Relaxed structures: CaY3Si8

One point defect at a time was put into CaY3Si8: Si vacancy (site 2 of 4); Y vacancy (site 2 of 2). The perfect cell has 48 atoms. Its lattice was held, and the atoms relaxed.

A neutral Si vacancy (site 2 of 4) in CaY3Si8 (P-4m2), 48-atom cell, relaxed in r2SCAN:
{"group": "Imm2", "cell": {"a": 8.48, "b": 8.48, "c": 26.375}, "sites": [["Ca", "8e", 0.2494, 0.2491, 0.2497], ["Si", "2a", 0, 0, 0.2068], ["Si", "2a", 0, 0, 0.2951], ["Si", "2a", 0, 0, 0.704], ["Si", "2a", 0, 0, 0.7927], ["Si", "2b", 0, 0.5, 0.2128], ["Si", "2b", 0, 0.5, 0.7059], ["Si", "2b", 0, 0.5, 0.7941], ["Si", "4c", 0.2399, 0.5, 0.1679], ["Si", "4c", 0.2479, 0, 0.5815], ["Si", "4c", 0.2489, 0.5, 0.5814], ["Si", "4c", 0.2491, 0, 0.1676], ["Si", "4d", 0, 0.247, 0.4175], ["Si", "4d", 0, 0.2499, 0.8327], ["Si", "4d", 0, 0.2502, 0.9189], ["Si", "4d", 0, 0.2716, 0.3304], ["Si", "8e", 0.248, 0.2511, 0.4566], ["Si", "8e", 0.249, 0.2506, 0.0432], ["Y", "2a", 0, 0, 0.5003], ["Y", "2a", 0, 0, 0.9998], ["Y", "2b", 0, 0.5, 0.0001], ["Y", "2b", 0, 0.5, 0.4994], ["Y", "4c", 0.2485, 0, 0.8759], ["Y", "4c", 0.2488, 0, 0.3753], ["Y", "4d", 0, 0.2476, 0.6246], ["Y", "4d", 0, 0.2547, 0.1252]]}

A neutral Si vacancy (site 2 of 4) in CaY3Si8 (P-4m2), 48-atom cell, relaxed in PBEsol:
{"group": "Imm2", "cell": {"a": 8.358, "b": 8.358, "c": 26.419}, "sites": [["Ca", "8e", 0.2472, 0.2538, 0.2499], ["Si", "2a", 0, 0, 0.2043], ["Si", "2a", 0, 0, 0.2925], ["Si", "2a", 0, 0, 0.7087], ["Si", "2a", 0, 0, 0.7972], ["Si", "2b", 0, 0.5, 0.206], ["Si", "2b", 0, 0.5, 0.294], ["Si", "2b", 0, 0.5, 0.7198], ["Si", "4c", 0.2356, 0.5, 0.6691], ["Si", "4c", 0.2469, 0, 0.0824], ["Si", "4c", 0.2475, 0, 0.6672], ["Si", "4c", 0.2479, 0.5, 0.0812], ["Si", "4d", 0, 0.2481, 0.9135], ["Si", "4d", 0, 0.249, 0.3335], ["Si", "4d", 0, 0.2522, 0.4197], ["Si", "4d", 0, 0.3005, 0.8258], ["Si", "8e", 0.2443, 0.2505, 0.9564], ["Si", "8e", 0.2484, 0.2512, 0.543], ["Y", "2a", 0, 0, 0.4998], ["Y", "2a", 0, 0, 0.999], ["Y", "2b", 0, 0.5, 0.5007], ["Y", "2b", 0, 0.5, 0.9987], ["Y", "4c", 0.244, 0, 0.3765], ["Y", "4c", 0.2496, 0.5, 0.3757], ["Y", "4d", 0, 0.2476, 0.1243], ["Y", "4d", 0, 0.2529, 0.6255]]}

A neutral Y vacancy (site 2 of 2) in CaY3Si8 (P-4m2), 48-atom cell, relaxed in r2SCAN:
{"group": "Imm2", "cell": {"a": 8.48, "b": 8.48, "c": 26.375}, "sites": [["Ca", "4d", 0, 0.2487, 0.0008], ["Ca", "4d", 0, 0.2507, 0.4999], ["Si", "2a", 0, 0, 0.3309], ["Si", "2a", 0, 0, 0.4172], ["Si", "2a", 0, 0, 0.8318], ["Si", "2a", 0, 0, 0.9182], ["Si", "2b", 0, 0.5, 0.3317], ["Si", "2b", 0, 0.5, 0.4175], ["Si", "2b", 0, 0.5, 0.8311], ["Si", "2b", 0, 0.5, 0.9176], ["Si", "4c", 0.2435, 0, 0.0442], ["Si", "4c", 0.2482, 0.5, 0.4568], ["Si", "4c", 0.2488, 0, 0.5441], ["Si", "4c", 0.2495, 0, 0.4561], ["Si", "4d", 0, 0.2397, 0.2059], ["Si", "4d", 0, 0.2489, 0.7063], ["Si", "4d", 0, 0.2492, 0.793], ["Si", "4d", 0, 0.2525, 0.2925], ["Si", "8e", 0.2485, 0.2492, 0.0827], ["Si", "8e", 0.2487, 0.2506, 0.1687], ["Y", "2a", 0, 0, 0.6251], ["Y", "2b", 0, 0.5, 0.1252], ["Y", "2b", 0, 0.5, 0.625], ["Y", "4c", 0.2482, 0, 0.2486], ["Y", "4c", 0.2488, 0, 0.75], ["Y", "8e", 0.249, 0.251, 0.3752]]}

A neutral Y vacancy (site 2 of 2) in CaY3Si8 (P-4m2), 48-atom cell, relaxed in PBEsol:
{"group": "Imm2", "cell": {"a": 8.358, "b": 8.358, "c": 26.419}, "sites": [["Ca", "4d", 0, 0.2493, 0.4998], ["Ca", "4d", 0, 0.2496, 0.0003], ["Si", "2a", 0, 0, 0.3316], ["Si", "2a", 0, 0, 0.4172], ["Si", "2a", 0, 0, 0.8311], ["Si", "2a", 0, 0, 0.9172], ["Si", "2b", 0, 0.5, 0.3308], ["Si", "2b", 0, 0.5, 0.4169], ["Si", "2b", 0, 0.5, 0.8319], ["Si", "2b", 0, 0.5, 0.918], ["Si", "4c", 0.2407, 0.5, 0.044], ["Si", "4c", 0.2483, 0.5, 0.5438], ["Si", "4c", 0.2483, 0, 0.457], ["Si", "4c", 0.2493, 0.5, 0.4563], ["Si", "4d", 0, 0.2478, 0.2923], ["Si", "4d", 0, 0.2509, 0.793], ["Si", "4d", 0, 0.2515, 0.7066], ["Si", "4d", 0, 0.2621, 0.206], ["Si", "8e", 0.2475, 0.2505, 0.083], ["Si", "8e", 0.2492, 0.2502, 0.1687], ["Y", "2a", 0, 0, 0.1258], ["Y", "2a", 0, 0, 0.6255], ["Y", "2b", 0, 0.5, 0.6255], ["Y", "4c", 0.2485, 0.5, 0.7502], ["Y", "4c", 0.2499, 0.5, 0.2492], ["Y", "8e", 0.2493, 0.249, 0.3748]]}
